Relaxed crystal structures

Ti3GeO8 (P-43m), relaxed in r2SCAN:
{"group": "P-43m", "cell": {"a": 4.812}, "sites": [["Ti", "3c", 0, 0.5, 0.5], ["Ge", "1a", 0, 0, 0], ["O", "4e", 0.2117, 0.2117, 0.2117], ["O", "4e", 0.6996, 0.6996, 0.6996]]}
